Relaxed surfaces of NaInSb4 (F222)

Miller indices refer to the conventional cell with roughly a = 12.2 Å, b = 12.4 Å, c = 5.2 Å. A slab's termination, or an adsorbate's site, needn't be the most stable one. Unless it was free, the lattice is the bulk crystal's, which may come from another functional.

A (100) slab (4 In, 4 Na and 16 Sb atoms), relaxed in r2SCAN+rVV10:
24
Lattice="5.2493 0 0 0 11.9387 0 0 0 27.8838" pbc="T T F"
Na 0 0 7.775
Sb 2.087 1.298 9.449
Sb 0.709 4.758 9.362
Sb 4.54 7.181 9.362
Sb 3.162 10.641 9.449
In 4.021 3.101 10.67
In 1.228 8.837 10.67
Sb 0.617 1.262 11.923
Sb 1.998 4.71 11.933
Sb 3.251 7.229 11.933
Sb 4.632 10.677 11.923
Na 2.625 0 13.931
Na 0 5.969 13.953
Sb 4.623 1.26 15.951
Sb 3.242 4.707 15.961
Sb 2.008 7.232 15.961
Sb 0.626 10.679 15.951
In 1.397 2.868 17.214
In 3.853 9.071 17.214
Sb 4.712 4.672 18.435
Sb 0.538 7.267 18.435
Sb 3.334 1.211 18.522
Sb 1.916 10.727 18.522
Na 2.625 5.969 20.108

A (100) slab (2 In, 2 Na and 8 Sb atoms), relaxed in r2SCAN+rVV10 with the first 4 atoms held:
12
Lattice="5.2493 0 0 -2.6247 5.9694 0 0 0 25.8809" pbc="T T F"
In -1.312 2.985 10.676
Sb 0.624 1.263 11.939
Sb 2.001 4.706 11.939
Na 2.625 0 13.942
Na 0 0 7.705
Sb 2.046 1.292 9.356
Sb 0.578 4.677 9.356
Sb -0.511 1.323 15.501
Sb 3.136 4.646 15.501
In 1.312 2.985 16.988
Sb 3.318 1.222 18.021
Sb -0.693 4.747 18.021

A (210) slab (5 In, 5 Na and 20 Sb atoms), relaxed in r2SCAN+rVV10 with the first 16 atoms held:
30
Lattice="5.2493 0 0 -2.6247 13.6088 0 0 0 30.86" pbc="T T F"
In -1.312 12.558 11.708
Sb 4.625 1.066 11.989
Sb 3.249 8.225 12.638
Na 2.625 3.135 13.14
Sb 0.624 11.654 13.642
Sb -0.624 5.204 14.291
In 1.312 7.321 14.573
Sb -0.624 9.438 14.855
Sb 0.624 2.989 15.504
Na 2.625 11.507 16.005
Sb 3.249 6.417 16.507
Sb -0.624 13.576 17.156
In 3.937 2.084 17.438
Sb 2.001 4.201 17.72
Sb 0.624 11.361 18.369
Na 0 6.27 18.871
Na -2.166 13.053 8.308
Sb 1.923 2.259 8.482
In 3.192 4.717 9.647
Sb 3.165 0.056 9.74
Sb 0.478 3.33 10.7
Na 0.493 6.622 11.313
Sb 1.965 10.416 11.384
Sb 0.65 1.18 19.384
Sb 2.117 8.343 19.595
In -1.344 10.496 20.272
Sb 1.951 12.606 20.583
Sb 2.806 5.979 21.048
Sb 0.658 9.233 21.914
Sb -0.083 6.562 22.438
